Relaxed point defects in VAl2O4 (P4122)

Each is one defect in a periodic cell, named by the atoms that it adds and removes. Nearby atoms may have rearranged, and its site needn't be the most stable one. Unless it was free, the lattice is the bulk crystal's, which may come from another functional.

One V vacancy (Al32O64V15, net moment 1 μB), relaxed in r2SCAN+U:
111
Lattice="5.7821 -5.7821 -8.01 5.7821 5.7821 -8.01 5.7821 5.7821 8.01" pbc="T T T"
V 10.228 0.026 -14.074
O 11.452 1.493 -13.817
Al 13.037 1.486 -13.012
O 9.97 -0.037 -12.001
O 13.109 2.944 -11.918
Al 10.051 1.499 -11.045
O 8.61 -1.555 -10.12
O 11.575 1.569 -10.127
O 14.389 4.218 -10.098
O 8.543 4.267 -10.105
Al 12.966 2.883 -10.009
O 8.603 1.552 -9.935
O 11.572 4.186 -9.9
Al 10.033 4.286 -9.005
Al 15.824 4.28 -8.977
O 7.378 -2.923 -8.115
O 9.969 0.02 -8.117
O 7.324 2.812 -8.115
O 13.118 2.821 -8.097
Al 8.664 1.401 -8.013
V 11.553 1.377 -8.009
O 7.368 5.754 -8.029
O 15.739 5.754 -7.989
O 7.358 0.026 -7.903
O 9.989 2.821 -7.921
O 13.154 5.816 -7.905
Al 7.284 -1.534 -7.027
Al 7.282 4.28 -7.041
Al 13.074 4.286 -7.013
Al 4.405 -2.913 -6.075
O 5.759 -1.61 -6.104
O 8.733 1.549 -6.103
O 5.739 4.227 -6.119
O 11.535 4.186 -6.118
V 4.393 -0.014 -6.004
V 10.173 -0.014 -6.009
Al 4.358 2.872 -5.999
Al 10.14 2.883 -6.009
V 10.166 5.773 -6.013
O 8.733 -1.57 -5.911
O 5.747 1.59 -5.9
O 11.531 1.569 -5.891
O 8.717 4.218 -5.92
O 14.563 4.267 -5.913
Al 7.285 1.494 -5.004
Al 13.055 1.499 -4.973
Al 13.071 7.274 -5.017
O 4.206 -2.82 -4.097
O 7.36 -0.041 -4.109
O 4.216 2.944 -4.097
O 9.997 2.944 -4.1
O 7.354 5.73 -4.103
O 13.145 5.743 -4.112
V 5.77 -1.393 -4.002
Al 8.66 -1.429 -4.008
Al 14.436 4.343 -3.994
V 5.776 4.378 -4
Al 8.664 4.353 -4
V 11.554 4.389 -4.006
O 9.97 -0.051 -3.905
O 4.179 -0.039 -3.896
O 7.328 2.944 -3.906
O 13.118 2.962 -3.911
O 9.964 5.742 -3.899
O 13.108 8.726 -3.911
Al 4.253 1.492 -2.991
Al 10.069 1.486 -3.005
Al 10.039 7.276 -3.005
O 11.654 1.493 -2.201
O 5.797 1.575 -2.111
O 8.591 4.212 -2.097
O 11.577 7.373 -2.109
V 7.158 -0.009 -1.995
Al 7.191 2.876 -1.991
V 7.151 5.768 -1.999
V 12.931 5.768 -2.004
Al 12.966 8.654 -2.009
O 2.777 1.52 -1.912
O 8.625 1.532 -1.909
Al 12.919 2.87 -1.933
O 5.792 4.185 -1.901
O 11.566 4.173 -1.904
O 8.591 7.331 -1.905
O 11.585 10.01 -1.889
Al 10.04 4.248 -0.981
Al 4.255 4.254 -0.99
O 4.17 0.034 -0.103
O 7.32 2.805 -0.098
O 9.966 5.808 -0.104
Al 2.796 1.431 0.019
V 5.771 1.366 0.001
Al 8.746 1.431 -0.017
Al 8.66 7.183 0.005
V 11.553 7.152 0.001
O 4.223 2.805 0.1
O 9.946 2.858 0.107
O 7.355 5.802 0.109
O 10 8.594 0.107
Al 7.287 4.254 0.992
O 2.917 1.532 1.911
O 8.765 1.521 1.914
O 5.75 4.185 1.903
O 8.721 7.334 1.927
Al 4.351 2.876 1.993
O 5.745 1.575 2.113
O 8.714 4.228 2.113
O 4.215 2.944 3.908
Al 8.67 4.342 3.996
V 5.766 4.378 4.002
O 7.354 5.746 3.994
V 7.096 5.808 6.066
